Relaxed structures from a DFT study of the aqueous cleavage of the Si-N bond of Si(NH2)2F-NHSiH3 (a cluster model of silicon nitride) by F⁻; no further explicit waters

They can include metastable forms and fragments. Learned potentials proposed many of the starting structures.

The reactants' complex (2 F, 8 H, 3 N and 2 Si atoms, charge -1, singlet), relaxed in B3LYP-D4 in a continuum of water:
15
pbc="F F F"
N -1.605 -1.486 0.161
Si -0.894 0.009 -0.199
N -1.897 1.205 0.496
F -0.924 0.402 -1.796
N 0.775 -0.042 0.128
Si 2.104 0.325 -0.898
F 1.424 -0.715 2.639
H -1.087 -2.357 0.092
H -2.611 -1.634 0.147
H -1.738 2.187 0.279
H -2.193 1.1 1.464
H 1.036 -0.309 1.12
H 3.357 0.154 -0.118
H 2.18 -0.561 -2.093
H 2.075 1.72 -1.421

The products' complex (2 F, 8 H, 3 N and 2 Si atoms, charge -1, singlet), relaxed in B3LYP-D4 in a continuum of water:
15
pbc="F F F"
N 0.395 1.636 -0.479
Si 0.864 0.641 -1.787
N 0.894 -0.947 -1.414
F -0.151 1.147 -2.988
N -0.272 -1.608 1.202
Si -1.442 -0.538 1.851
F 2.255 1.238 -2.463
H 0.242 2.633 -0.615
H 0.763 1.449 0.45
H 1.392 -1.586 -2.033
H 0.164 -1.39 0.276
H 0.412 -2.02 1.836
H -2.16 -1.209 2.97
H -2.42 -0.198 0.786
H -0.935 0.753 2.408

An intermediate (2 F, 8 H, 3 N and 2 Si atoms, charge -1, singlet), relaxed in B3LYP-D4 in a continuum of water:
15
pbc="F F F"
N 1.653 -1.273 -0.712
Si 0.679 -0.248 0.313
N 1.414 0.921 1.383
F 0.718 -1.457 1.577
N -1.072 -0.378 0.207
Si -2.104 0.48 -0.854
F 0.619 0.965 -0.97
H 2.148 -0.857 -1.496
H 2.204 -2.013 -0.286
H 1.38 0.762 2.386
H 1.323 1.911 1.169
H -1.517 -1.039 0.84
H -1.854 0.231 -2.302
H -3.503 0.034 -0.583
H -2.09 1.96 -0.674
